Relaxed point defects in HgZn7Mg24O32 (P4/mmm)

Each is one defect in a periodic cell, named by the atoms that it adds and removes. Nearby atoms may have rearranged, and its site needn't be the most stable one. Unless it was free, the lattice is the bulk crystal's, which may come from another functional.

O in place of one Zn atom (Hg2Mg48O65Zn13, charge -2), loosely relaxed in r2SCAN:
128
Lattice="0 0 8.5034 12.0286 0 0 0 12.0286 0" pbc="T T T"
Mg 8.977 0.013 0.009
Hg 12.025 0.01 0.007
O 4.553 1.494 0.011
O 7.493 1.509 0.009
O 1.682 1.581 0.005
O 10.373 1.614 0.008
Zn 3.106 3.018 0.039
Mg 6.03 3.013 0.011
Zn 8.971 3.065 0.015
O 10.397 4.446 0.024
O 4.569 4.513 0.009
O 7.477 4.531 0.01
Mg 2.92 6 0.005
Zn 6.009 6.015 0.021
Mg 9.081 6.023 0.001
O 4.543 7.497 0.011
O 7.465 7.514 0.007
O 1.617 7.602 0.031
Mg 12.024 8.878 0.003
Zn 3.054 8.969 0.019
Mg 6.003 9.016 0.009
Zn 8.945 8.989 0.029
O 1.65 10.423 0.01
O 10.359 10.436 0.003
O 4.534 10.52 0.009
O 7.477 10.537 0.006
Mg 3.05 12.011 0.01
Zn 6.017 12.027 0.018
O 1.685 4.377 0.069
O 0 0.002 2.142
O 9.011 0.01 2.136
Mg 4.538 1.5 2.146
Mg 7.511 1.521 2.142
Mg 1.569 1.569 2.123
Mg 10.464 1.587 2.124
O 0.008 3.003 2.132
O 6.021 3.009 2.139
Mg 1.501 4.542 2.08
Mg 4.521 4.522 2.127
Mg 7.519 4.528 2.129
Mg 10.54 4.562 2.064
O 3.023 6.007 2.145
O 9 6.022 2.124
Mg 1.482 7.471 2.067
Mg 4.508 7.503 2.128
Mg 7.505 7.51 2.126
Mg 10.541 7.474 2.054
O 6.005 9.023 2.134
O 8.949 9.021 2.127
O 12.021 9.033 2.122
Mg 1.562 10.446 2.128
Mg 4.516 10.509 2.143
Mg 7.496 10.524 2.135
Mg 10.457 10.463 2.123
O 3.016 12.021 2.141
O 6.016 12.027 2.134
O 3.08 3.008 2.172
O 8.968 3.03 2.16
O 0.007 6.006 2.18
O 6.012 6.015 2.153
O 3.059 9 2.164
Zn 0.028 5.984 4.109
Zn 3.077 3.044 4.244
O 10.506 4.513 4.248
O 10.45 7.561 4.184
Zn 8.959 8.978 4.219
Mg 8.977 0.016 4.255
O 4.561 1.482 4.262
O 7.486 1.502 4.264
O 1.658 1.629 4.259
O 10.381 1.643 4.256
Mg 6.027 3.011 4.257
Zn 8.99 3.094 4.27
Mg 12.026 3.065 4.267
O 1.533 4.507 4.298
O 4.54 4.515 4.26
O 7.499 4.535 4.258
Mg 2.999 6.014 4.266
Zn 6.018 6.017 4.265
Mg 9.05 6.031 4.256
O 1.528 7.502 4.257
O 4.533 7.499 4.259
O 7.481 7.516 4.255
Zn 3.036 8.934 4.275
Mg 12.012 8.938 4.265
Mg 6.003 9.019 4.255
O 1.643 10.38 4.259
O 10.364 10.415 4.255
O 4.542 10.527 4.263
O 7.476 10.54 4.257
Hg 0 12.027 4.253
Mg 3.051 12.014 4.256
Zn 6.018 12.025 4.269
O 11.687 6.334 5.967
O 0.001 -0.001 6.372
O 6.015 0 6.402
O 9.015 0.018 6.38
Mg 1.573 1.527 6.394
Mg 4.54 1.498 6.379
Mg 7.516 1.522 6.382
Mg 10.47 1.595 6.392
O 0.026 2.963 6.381
O 3.103 2.988 6.361
O 6.03 3.007 6.382
O 8.98 3.043 6.374
Mg 1.655 4.397 6.433
Mg 4.559 4.52 6.393
Mg 7.526 4.534 6.392
O 3.062 5.989 6.375
O 6.014 6.016 6.379
O 8.963 6.042 6.386
Mg 4.503 7.497 6.394
Mg 7.472 7.511 6.388
Mg 10.368 7.639 6.44
O 3.048 8.986 6.378
O 5.999 9.02 6.383
O 8.926 9.045 6.363
O 12.001 9.066 6.397
Mg 1.558 10.434 6.393
Mg 4.515 10.505 6.38
Mg 7.491 10.529 6.381
Mg 10.458 10.501 6.386
O 3.018 12.01 6.377
Mg 10.578 4.607 6.469
Mg 1.446 7.416 6.478
O 0.366 5.663 7.104
Mg 0.014 3.197 8.499
O 10.402 7.6 8.496

O in place of one Zn atom (Hg2Mg48O65Zn13, charge -4), loosely relaxed in r2SCAN:
128
Lattice="0 0 8.5034 12.0286 0 0 0 12.0286 0" pbc="T T T"
Zn 6.016 0.03 0.03
O 1.582 1.58 0.047
Mg 12.02 3.051 0.004
Mg 5.483 3.194 0.001
O 7.622 4.592 0.001
Mg 3.191 5.468 0
Zn 0.029 6.015 0.029
O 4.595 7.627 0.001
O 4.531 10.516 -0.001
Mg 3.051 12.019 0.003
O 3.71 3.713 0.988
Mg 4.146 1.924 1.851
Mg 1.911 4.161 1.867
Mg 1.357 1.359 2.053
Mg 7.406 1.529 2.072
Mg 10.385 1.566 2.115
O 11.931 2.919 2.109
O 8.968 3.037 2.118
O 6.034 3.059 2.143
Mg 7.55 4.513 2.08
Mg 10.573 4.512 2.115
O 3.058 6.036 2.143
O 9.033 6.034 2.122
O 6.083 6.084 2.136
O 11.977 6.056 2.131
Mg 1.53 7.408 2.072
Mg 7.548 7.547 2.129
Mg 10.531 7.499 2.123
Mg 4.513 7.552 2.08
O 3.037 8.969 2.118
O 6.036 9.032 2.123
O 9.004 9.003 2.1
O 12.013 9.01 2.121
Mg 1.565 10.385 2.116
Mg 7.501 10.531 2.124
Mg 10.463 10.463 2.114
Mg 4.514 10.575 2.115
O 2.919 11.933 2.108
O 11.936 11.937 2.115
O 6.059 11.974 2.132
O 9.011 12.014 2.12
Mg 4.675 4.677 2.26
O 2.578 2.584 2.703
Zn 5.967 0.035 4.208
Mg 8.942 0.021 4.242
Mg 3.021 0.057 4.247
O 7.484 1.502 4.233
Mg 0.056 3.02 4.247
Mg 5.992 2.959 4.222
Zn 8.946 3.056 4.239
O 7.533 4.53 4.216
O 10.523 4.515 4.244
O 4.552 4.552 4.217
Zn 0.034 5.968 4.208
Mg 2.96 5.994 4.222
Mg 9.048 6.004 4.24
Zn 6.07 6.07 4.207
O 1.503 7.485 4.234
O 4.53 7.534 4.216
O 10.532 7.498 4.243
O 7.571 7.57 4.194
Mg 0.022 8.941 4.243
Zn 3.056 8.946 4.239
Mg 6.004 9.048 4.24
Zn 8.987 8.987 4.227
O 10.381 10.379 4.235
O 4.515 10.524 4.244
O 7.499 10.531 4.244
O 4.545 1.467 4.338
O 10.342 1.626 4.251
O 1.466 4.546 4.333
O 1.626 10.342 4.251
Hg 12.003 12.003 4.257
Zn 2.981 2.977 4.444
O 1.484 1.484 4.607
O 6.163 6.163 6.15
Mg 4.525 4.525 6.196
O 6.01 3.007 6.319
O 3.006 6.009 6.317
Mg 7.555 7.555 6.313
Mg 4.51 1.506 6.421
Mg 7.454 1.534 6.406
Mg 10.447 1.554 6.369
O 8.967 3.047 6.358
O 11.983 2.997 6.417
O 3.067 3.069 6.363
Mg 1.505 4.51 6.42
Mg 7.46 4.546 6.403
Mg 10.523 4.518 6.379
O 9.048 6.037 6.357
O 12.008 6.025 6.357
Mg 1.535 7.453 6.407
Mg 4.546 7.459 6.405
Mg 10.549 7.485 6.357
O 3.048 8.967 6.359
O 6.036 9.049 6.357
O 9 8.998 6.36
O 12.022 8.992 6.361
Mg 1.555 10.446 6.369
Mg 10.449 10.448 6.367
Mg 4.518 10.523 6.379
Mg 7.485 10.549 6.356
O 11.886 11.89 6.387
O 2.997 11.983 6.417
O 6.025 12.008 6.357
O 8.992 12.02 6.361
Mg 1.628 1.628 6.554
O 4.955 4.956 7.956
Hg 0 -0.001 8.477
Mg 8.97 0.005 8.492
O 4.572 1.362 8.454
O 7.525 1.462 8.495
O 10.34 1.629 8.487
Zn 8.905 3.045 8.482
O 10.513 4.531 8.502
O 1.359 4.57 8.455
Mg 9.086 6.008 8.492
Zn 6.183 6.185 8.495
O 1.46 7.525 8.495
O 10.524 7.505 8.488
O 7.56 7.559 8.487
Zn 3.045 8.903 8.482
Mg 0.005 8.969 8.492
Zn 8.989 8.988 8.479
Mg 6.009 9.088 8.492
O 1.63 10.339 8.487
O 10.385 10.384 8.498
O 7.507 10.523 8.487

O in place of one Zn atom (Hg2Mg48O65Zn13, charge -3, atomic moments summing to 0.9 μB), relaxed in r2SCAN:
128
Lattice="0 0 8.5034 12.0286 0 0 0 12.0286 0" pbc="T T T"
Hg 0.017 0.018 -0.001
Mg 3.05 0.039 0
O 1.59 1.59 0.019
Mg 0.039 3.05 0
Mg 5.641 3.108 0.002
O 7.583 4.559 0.007
Mg 3.108 5.639 0.004
Zn 6.156 6.156 0.024
O 4.56 7.583 0.007
O 3.742 3.74 0.672
Mg 4.403 1.605 2.033
Mg 1.605 4.406 2.035
Mg 1.532 1.531 2.101
Mg 7.451 1.521 2.089
Mg 10.437 1.566 2.12
O 8.976 3.032 2.126
O 11.994 2.975 2.131
Mg 7.503 4.504 2.098
Mg 10.528 4.512 2.114
O 6.03 6.03 2.144
O 9.019 6.027 2.123
O 12.002 6.019 2.137
Mg 1.52 7.453 2.089
Mg 4.505 7.504 2.098
Mg 7.527 7.526 2.136
Mg 10.526 7.496 2.126
O 3.033 8.976 2.126
O 6.03 9.02 2.123
O 8.997 8.997 2.098
O 12.017 9.014 2.123
Mg 1.565 10.436 2.12
Mg 4.514 10.527 2.114
Mg 7.497 10.528 2.126
Mg 10.466 10.468 2.119
O 2.975 11.992 2.131
O 6.02 12.002 2.137
O 9.014 12.021 2.122
O 11.978 11.979 2.137
O 6.01 3.015 2.152
O 3.015 6.013 2.152
Mg 4.493 4.494 2.252
O 2.886 2.888 2.479
Zn 5.984 0.011 4.23
Mg 8.954 0.014 4.246
O 7.491 1.494 4.24
Mg 6.001 2.967 4.248
Zn 8.945 3.053 4.246
O 7.521 4.517 4.229
O 10.508 4.521 4.246
O 4.552 4.552 4.244
Zn 0.01 5.984 4.231
Mg 2.967 6.001 4.248
Zn 6.036 6.036 4.219
Mg 9.029 6 4.244
O 1.494 7.491 4.24
O 4.517 7.522 4.229
O 10.522 7.498 4.24
O 7.55 7.55 4.208
Zn 3.053 8.946 4.246
Mg 0.014 8.954 4.246
Mg 6 9.03 4.244
Zn 8.977 8.977 4.227
O 10.372 10.372 4.242
O 4.521 10.508 4.246
O 7.498 10.522 4.241
Mg 3.036 0.004 4.26
O 4.545 1.448 4.273
O 10.356 1.633 4.251
Mg 0.004 3.037 4.26
O 1.447 4.546 4.273
O 1.633 10.356 4.251
Hg 12.005 12.006 4.261
O 1.55 1.551 4.356
Zn 2.996 2.997 4.357
Mg 4.497 4.496 6.241
O 6.128 6.128 6.201
O 3.039 3.039 6.289
O 6.007 2.99 6.335
O 2.99 6.004 6.336
O 11.998 6.026 6.344
Mg 7.535 7.536 6.327
O 6.026 11.998 6.344
Mg 4.492 1.52 6.424
Mg 7.463 1.524 6.399
Mg 10.445 1.559 6.38
O 8.969 3.042 6.362
O 11.997 2.987 6.385
Mg 1.518 4.49 6.424
Mg 7.462 4.537 6.399
Mg 10.512 4.52 6.382
O 9.032 6.033 6.364
Mg 1.525 7.462 6.399
Mg 4.536 7.461 6.399
Mg 10.532 7.495 6.359
O 3.042 8.969 6.362
O 6.03 9.032 6.364
O 8.995 8.995 6.374
O 12.021 9.006 6.369
Mg 1.561 10.448 6.38
Mg 4.518 10.514 6.381
Mg 7.493 10.53 6.359
Mg 10.463 10.461 6.375
O 11.946 11.947 6.38
O 2.987 12.001 6.385
O 9.006 12.019 6.368
Mg 1.604 1.607 6.466
O 4.909 4.908 8.026
Mg 8.975 0.012 8.497
O 4.605 1.331 8.474
O 7.513 1.482 8.499
O 10.354 1.632 8.499
Zn 8.921 3.049 8.49
O 10.496 4.523 8.501
O 1.331 4.604 8.475
Mg 9.057 6 8.495
Zn 12.023 6.029 8.498
O 1.482 7.513 8.498
O 7.545 7.545 8.499
O 10.524 7.498 8.497
Zn 3.048 8.921 8.489
Mg 0.012 8.974 8.498
Zn 8.986 8.986 8.488
Mg 6 9.058 8.495
O 1.631 10.354 8.498
O 10.396 10.395 8.5
O 4.522 10.497 8.5
O 7.499 10.524 8.497
Zn 6.029 12.023 8.499

Mg in place of one O atom (Hg2Mg49O63Zn14, charge +2), loosely relaxed in r2SCAN:
128
Lattice="0 0 8.5034 12.0286 0 0 0 12.0286 0" pbc="T T T"
O 1.634 1.633 0.035
O 10.394 1.635 0.038
Mg 0.002 3.056 0.011
Zn 8.943 3.092 0
O 10.529 7.509 0.001
Hg 0.001 0.003 0.803
Mg 1.975 10.359 1.866
Mg 10.061 10.376 1.893
O 6.014 0.01 2.107
O 8.958 0.001 2.078
Mg 4.557 1.527 2.102
Mg 7.468 1.53 2.102
Mg 1.678 1.682 2.091
Mg 10.347 1.687 2.085
O 0 3.035 2.116
O 6.014 3.025 2.105
O 3.077 3.077 2.115
O 8.948 3.084 2.114
Mg 4.535 4.534 2.11
Mg 7.491 4.538 2.109
Mg 1.528 4.559 2.1
Mg 10.502 4.562 2.1
O 0.001 6.043 2.118
O 3.021 6.011 2.107
O 6.015 6.016 2.095
O 9.009 6.014 2.107
Mg 1.543 7.475 2.11
Mg 4.55 7.484 2.11
Mg 7.484 7.487 2.109
Mg 10.489 7.476 2.108
O 3.133 8.913 2.128
O 8.905 8.917 2.125
O 6.018 9.011 2.103
Mg 4.621 10.517 2.109
Mg 7.412 10.519 2.106
O 3.064 12.02 2.08
O 0.02 9.109 2.158
Mg 0.02 10.841 3.102
O 1.673 1.623 4.117
O 10.343 1.64 4.103
O 10.49 10.497 4.117
Mg 3.062 0.017 4.221
Zn 6.013 0.024 4.233
Mg 8.959 0.023 4.216
O 4.53 1.517 4.228
O 7.495 1.521 4.229
Mg 6.012 3.023 4.234
Mg 0 3.154 4.197
O 1.514 4.536 4.236
O 4.53 4.534 4.24
O 7.497 4.538 4.241
O 10.516 4.54 4.236
Zn 0.003 5.986 4.231
Mg 3.027 6.017 4.24
Zn 6.014 6.022 4.231
Mg 9.005 6.022 4.239
O 1.524 7.486 4.238
O 4.534 7.5 4.239
O 7.5 7.503 4.239
O 10.509 7.492 4.234
Zn 3.061 8.983 4.234
Mg 6.017 9.011 4.24
Zn 8.972 8.984 4.235
O 1.547 10.49 4.161
O 4.522 10.53 4.221
O 7.515 10.531 4.221
Zn 3.089 3.084 4.252
Zn 8.933 3.095 4.25
Mg 0.004 8.768 4.365
Hg 12.002 0.472 4.814
O 2.999 0.024 6.347
O 6.018 0.006 6.34
O 9.043 0.028 6.345
Mg 4.544 1.526 6.346
Mg 7.482 1.529 6.347
O 12.024 2.955 6.349
O 0.001 6.007 6.349
Mg 4.535 7.499 6.336
Mg 7.499 7.503 6.337
O 3.025 9.007 6.308
O 6.018 9.021 6.348
O 9.014 9.016 6.308
Mg 4.535 10.526 6.34
Mg 7.501 10.527 6.34
O 3.036 3.044 6.361
O 6.014 3.022 6.355
O 8.988 3.05 6.363
Mg 1.524 4.535 6.367
Mg 4.531 4.53 6.363
Mg 7.497 4.534 6.365
Mg 10.506 4.541 6.367
O 3.018 6.017 6.366
O 6.016 6.016 6.359
O 9.014 6.022 6.366
Mg 1.532 7.479 6.384
Mg 10.502 7.485 6.386
O -0.001 8.991 6.366
Mg 1.54 10.492 6.437
Mg 10.499 10.495 6.454
Mg 1.634 1.597 6.558
Mg 10.385 1.613 6.568
O 0.017 11.884 6.792
Zn 3.106 8.93 8.391
Zn 8.929 8.935 8.399
Mg 3.084 0.024 8.452
Zn 6.015 0.01 8.464
Mg 8.946 0.025 8.457
O 4.539 1.512 8.474
O 7.491 1.515 8.472
Mg 6.013 3.016 8.479
Zn 3.082 3.084 8.496
O 1.5 4.537 8.484
O 4.527 4.53 8.482
O 7.5 4.534 8.482
O 10.528 4.538 8.484
Zn 0.002 6.022 8.477
Mg 3.018 6.011 8.488
Zn 6.015 6.014 8.468
Mg 9.012 6.014 8.488
O 1.505 7.506 8.502
O 4.53 7.505 8.465
O 7.504 7.508 8.464
Mg 0.003 9.004 8.482
Mg 6.017 9.02 8.464
O 1.684 10.374 8.453
O 10.35 10.38 8.467
O 4.541 10.524 8.478
O 7.491 10.527 8.476

Mg in place of one O atom (Hg2Mg49O63Zn14, charge +4), loosely relaxed in r2SCAN:
128
Lattice="0 0 8.5034 12.0286 0 0 0 12.0286 0" pbc="T T T"
Hg 0.142 0.066 0.003
O 7.391 1.471 0.006
O 10.157 1.482 0.029
O 1.305 2.582 0.003
Zn 3.187 3.033 0.015
Mg 5.994 2.993 0
Zn 8.981 9.004 0.016
O 1.668 10.354 -0.001
O 10.441 10.411 0.01
O 7.502 10.498 0.005
Mg 8.931 11.948 0.006
Zn 11.977 6.266 0.091
Mg 11.484 2.664 0.514
O 3.027 6.002 2.032
O 2.944 0.04 2.071
O 12.007 0.112 2.066
Mg 4.51 1.488 2.122
Mg 7.428 1.473 2.134
O 5.985 3.013 2.111
O 8.989 3.023 2.115
O 3.017 3.062 2.121
Mg 4.55 4.528 2.112
Mg 7.511 4.511 2.126
O 0.057 5.976 2.062
O 6.036 6.013 2.098
O 9.057 6.004 2.101
Mg 1.556 7.527 2.113
Mg 7.54 7.513 2.125
Mg 4.614 7.567 2.103
O 0.024 9.013 2.122
O 3.068 8.986 2.128
O 6.053 9.023 2.131
Mg 1.589 10.45 2.126
Mg 10.452 10.445 2.118
Mg 4.556 10.501 2.141
Mg 7.497 10.503 2.144
O 5.969 12.021 2.126
Mg 1.538 1.613 2.215
Mg 1.522 4.498 2.213
Mg 10.491 4.543 2.204
Mg 10.507 7.537 2.155
O 9.018 8.971 2.152
O 8.96 11.969 2.168
Mg 10.277 1.42 2.309
O 11.938 2.995 2.31
O 1.509 4.581 4.115
Mg 3.144 6.136 4.084
O 7.448 1.496 4.249
Zn 3.121 3.004 4.198
Mg 6.004 3.002 4.245
O 7.509 4.517 4.247
O 4.504 4.554 4.242
Zn 0.012 6.028 4.208
Zn 6.062 6.029 4.228
Mg 9.025 6.023 4.248
O 4.583 7.533 4.207
O 7.551 7.49 4.249
Zn 3.09 9.002 4.247
Mg 6.052 9.028 4.244
O 4.511 10.543 4.249
Mg 3.033 0.002 4.262
O 4.497 1.507 4.256
O 1.609 1.643 4.267
O 10.312 1.552 4.298
Zn 8.906 3.016 4.25
Mg 11.945 3.034 4.273
O 10.521 4.57 4.263
O 1.542 7.458 4.258
O 10.597 7.452 4.285
Mg 0.027 8.971 4.262
Zn 8.968 8.994 4.258
O 1.621 10.418 4.251
O 10.438 10.39 4.262
O 7.483 10.509 4.26
Zn 5.994 12.01 4.252
Mg 8.911 11.977 4.29
Hg 12.015 12.017 4.27
Mg 1.961 4.754 5.88
O 11.857 2.916 6.234
Mg 1.497 1.633 6.326
Mg 10.366 4.446 6.276
Mg 4.613 7.56 6.341
O 2.95 0.064 6.435
Mg 4.512 1.496 6.372
Mg 7.443 1.48 6.369
Mg 10.367 1.498 6.385
O 5.976 3.018 6.385
O 8.924 3.016 6.39
O 2.967 3.154 6.37
Mg 7.497 4.514 6.37
Mg 4.621 4.561 6.368
O 6.071 6.022 6.382
O 9.079 6.003 6.399
O 3.174 6.11 6.386
Mg 1.596 7.541 6.387
Mg 7.534 7.52 6.373
Mg 10.466 7.577 6.37
O 0.027 8.972 6.39
O 3.074 9.011 6.362
O 6.046 9.018 6.36
O 9.004 8.991 6.366
Mg 1.582 10.467 6.379
Mg 4.562 10.504 6.357
Mg 7.498 10.504 6.374
Mg 10.455 10.468 6.406
O 5.978 12.023 6.377
O 8.978 11.992 6.375
O 0.016 0.023 6.462
O 0.341 5.729 6.578
Mg 0.482 4.057 7.563
O 4.437 1.498 8.493
Zn 8.797 2.953 8.497
O 10.789 4.446 8.488
O 4.486 4.545 8.488
O 7.536 4.515 8.502
Zn 6.097 6.045 8.497
Mg 9.019 6.03 8.501
Mg 3.224 6.185 8.49
O 1.574 7.444 8.499
O 7.555 7.508 8.5
O 10.521 7.517 8.482
O 4.612 7.563 8.499
Mg 0.01 9.048 8.501
Zn 3.118 8.992 8.492
Mg 6.067 9.028 8.499
O 4.578 10.505 8.5
Mg 3.155 11.884 8.499
Zn 6.022 11.993 8.5

Mg in place of one O atom (Hg2Mg49O63Zn14, charge +1, atomic moments summing to 0.8 μB), loosely relaxed in r2SCAN:
128
Lattice="0 0 8.5034 12.0286 0 0 0 12.0286 0" pbc="T T T"
O 1.651 1.651 0.043
O 10.379 1.651 0.043
Mg 0.001 3.048 0.013
Zn 8.948 3.088 0.001
Hg 0.001 12.025 0.803
Mg 1.96 10.351 1.893
Mg 10.07 10.355 1.899
O 6.015 0.008 2.1
Mg 4.555 1.525 2.103
Mg 7.475 1.526 2.104
Mg 1.675 1.683 2.113
Mg 10.354 1.684 2.112
O 0.001 3.04 2.119
O 6.015 3.026 2.105
O 3.089 3.088 2.102
O 8.941 3.089 2.101
Mg 4.536 4.533 2.106
Mg 7.494 4.534 2.106
Mg 1.526 4.555 2.104
Mg 10.505 4.556 2.104
O 0.001 6.042 2.109
O 3.025 6.011 2.106
O 6.015 6.015 2.099
O 9.005 6.012 2.105
Mg 1.54 7.475 2.102
Mg 4.55 7.484 2.105
Mg 7.481 7.484 2.104
Mg 10.491 7.475 2.102
O 3.142 8.903 2.1
O 8.89 8.904 2.098
O 6.016 9.009 2.101
O 0.007 9.094 2.14
Mg 4.614 10.519 2.104
Mg 7.416 10.52 2.103
O 3.07 12.021 2.079
O 8.959 12.024 2.079
Mg 0.004 10.866 3.123
O 1.737 1.691 4.139
O 10.291 1.695 4.138
O 1.595 10.402 4.074
O 10.436 10.401 4.062
Mg 3.044 0.026 4.216
Zn 6.015 0.021 4.231
Mg 8.985 0.028 4.216
O 4.551 1.514 4.229
O 7.479 1.514 4.229
Mg 6.015 3.014 4.234
Mg 0 3.119 4.209
O 1.509 4.549 4.238
O 4.534 4.537 4.241
O 7.497 4.538 4.241
O 10.521 4.551 4.238
Zn 0.002 5.981 4.231
Mg 3.018 6.018 4.238
Zn 6.016 6.023 4.23
Mg 9.013 6.02 4.238
O 1.52 7.473 4.233
O 4.532 7.5 4.235
O 7.5 7.501 4.235
O 10.512 7.474 4.232
Zn 3.061 8.98 4.228
Mg 6.016 9.018 4.236
Zn 8.97 8.981 4.228
O 4.528 10.532 4.219
O 7.504 10.532 4.218
Zn 3.103 3.098 4.26
Zn 8.927 3.101 4.26
Mg 0.001 8.769 4.338
Hg 12.024 0.435 4.833
O 3.002 0.019 6.348
O 6.016 0.004 6.345
O 9.031 0.02 6.348
Mg 4.541 1.524 6.346
Mg 7.488 1.525 6.346
O 6.016 6.017 6.35
Mg 4.532 7.502 6.334
Mg 7.5 7.504 6.334
O 3.027 9.005 6.31
O 6.016 9.018 6.344
O 9.006 9.008 6.31
Mg 4.527 10.529 6.338
Mg 7.504 10.529 6.338
O 0 2.988 6.366
O 6.015 3.025 6.356
O 3.048 3.055 6.38
O 8.981 3.057 6.382
Mg 1.518 4.535 6.369
Mg 4.531 4.531 6.368
Mg 7.499 4.532 6.368
Mg 10.512 4.537 6.369
O 0.001 6.02 6.354
O 3.019 6.021 6.364
O 9.012 6.022 6.364
Mg 1.529 7.491 6.379
Mg 10.503 7.493 6.38
O 0.001 9.013 6.353
Mg 1.524 10.517 6.45
Mg 10.508 10.518 6.455
Mg 1.624 1.601 6.553
Mg 10.403 1.606 6.554
O 0.004 11.95 6.911
Zn 3.108 8.932 8.396
Zn 8.924 8.933 8.398
Mg 3.074 0.024 8.461
Zn 6.015 0.008 8.463
Mg 8.956 0.026 8.462
O 4.545 1.511 8.473
O 7.485 1.512 8.472
Mg 6.015 3.011 8.479
Zn 3.082 3.086 8.502
O 1.502 4.547 8.488
O 4.535 4.537 8.481
O 7.495 4.538 8.481
O 10.529 4.548 8.488
Zn 0.002 6.022 8.475
Mg 3.014 6.011 8.485
Zn 6.015 6.014 8.465
Mg 9.016 6.012 8.485
O 1.505 7.504 8.495
O 4.535 7.499 8.458
O 7.496 7.5 8.458
O 10.527 7.505 8.495
Mg 0.002 9.013 8.482
Mg 6.016 9.023 8.461
O 1.7 10.36 8.462
O 10.331 10.363 8.465
O 4.547 10.524 8.473
O 7.484 10.525 8.473

Mg in place of one O atom (Hg2Mg49O63Zn14, charge +3, atomic moments summing to 0.5 μB), loosely relaxed in r2SCAN:
128
Lattice="0 0 8.5034 12.0286 0 0 0 12.0286 0" pbc="T T T"
Hg 0.104 0.01 0
O 7.39 1.476 0.007
O 10.158 1.466 0.018
Zn 8.815 2.96 0
Zn 3.138 3.065 0.018
O 7.542 4.519 0
Mg 9.024 6.026 0.001
Zn 8.976 8.989 0.016
O 10.414 10.392 0.009
O 7.493 10.501 0.004
Mg 8.924 11.949 0.003
Zn 12.016 6.234 0.097
Mg 11.502 2.625 0.463
O 2.947 0.043 2.075
O 11.972 0.087 2.078
Mg 4.51 1.502 2.118
Mg 7.433 1.48 2.136
O 5.992 3.018 2.115
O 8.989 3.021 2.119
O 3.026 3.074 2.103
Mg 4.554 4.543 2.109
Mg 7.516 4.514 2.127
O 0.03 6.025 2.1
O 3.054 6.045 2.065
O 6.045 6.018 2.104
O 9.057 5.996 2.103
Mg 1.553 7.543 2.122
Mg 7.537 7.508 2.127
Mg 4.592 7.555 2.099
O 0.018 9.027 2.122
O 3.065 9.002 2.128
O 6.043 9.018 2.125
O 9.008 8.967 2.149
Mg 10.448 10.447 2.125
Mg 1.582 10.458 2.131
Mg 4.547 10.508 2.137
Mg 7.489 10.501 2.142
O 5.966 12.027 2.123
Mg 1.539 1.621 2.174
Mg 10.513 4.537 2.193
Mg 1.539 4.56 2.169
Mg 10.512 7.53 2.154
O 8.951 11.972 2.17
Mg 10.283 1.423 2.305
O 11.952 2.99 2.266
O 1.527 4.583 4.097
Mg 3.136 6.138 4.108
Zn 3.113 3.031 4.181
Mg 6.007 3.008 4.247
O 4.52 4.556 4.239
Zn 0.009 6.034 4.21
Zn 6.061 6.033 4.229
O 4.581 7.54 4.214
Zn 3.088 9.003 4.249
Mg 6.04 9.027 4.244
O 1.632 10.413 4.249
O 4.512 10.552 4.247
Mg 3.031 0.016 4.257
Hg 12.027 0 4.264
O 4.497 1.521 4.253
O 7.452 1.499 4.254
O 10.316 1.578 4.299
O 1.628 1.662 4.258
Zn 8.922 3.037 4.274
Mg 11.98 3.04 4.264
O 7.515 4.52 4.25
O 10.531 4.555 4.267
Mg 9.036 6.013 4.256
O 1.535 7.48 4.258
O 7.552 7.491 4.252
O 10.581 7.462 4.286
Mg 0.018 8.979 4.26
Zn 8.972 8.988 4.264
O 10.42 10.388 4.262
O 7.472 10.508 4.26
Zn 5.988 12.023 4.252
Mg 8.914 11.976 4.293
Mg 1.899 4.749 5.886
Mg 1.506 1.622 6.347
O 11.93 2.956 6.277
Mg 10.461 4.465 6.322
O 3.151 6.107 6.347
Mg 4.595 7.554 6.35
O 5.973 0 6.376
O 12.013 0.006 6.435
O 2.954 0.059 6.424
Mg 4.508 1.513 6.373
Mg 7.452 1.484 6.374
Mg 10.384 1.502 6.376
O 5.987 3.022 6.382
O 8.954 3.024 6.408
O 2.972 3.16 6.372
Mg 7.518 4.517 6.375
Mg 4.611 4.563 6.367
O 6.072 6.022 6.37
O 9.085 5.993 6.405
Mg 1.584 7.543 6.38
Mg 7.536 7.511 6.377
Mg 10.482 7.555 6.377
O 0.021 8.98 6.387
O 3.07 9.017 6.362
O 6.039 9.016 6.365
O 8.996 8.983 6.377
Mg 1.577 10.467 6.37
Mg 4.549 10.512 6.359
Mg 7.489 10.503 6.375
Mg 10.451 10.464 6.395
O 8.969 11.99 6.375
O 0.255 5.764 6.516
Mg 0.651 4.046 7.686
O 4.437 1.517 8.492
O 1.324 2.228 8.477
Mg 5.99 3.001 8.502
O 10.803 4.419 8.499
O 4.527 4.55 8.486
Zn 6.07 6.042 8.494
Mg 3.149 6.133 8.491
O 1.558 7.502 8.495
O 4.588 7.546 8.492
O 7.544 7.503 8.502
O 10.532 7.497 8.487
Mg 0.007 9.031 8.501
Zn 3.111 8.983 8.493
Mg 6.054 9.028 8.499
O 1.669 10.369 8.501
O 4.563 10.513 8.499
Mg 3.136 11.919 8.497
Zn 6.008 11.997 8.497
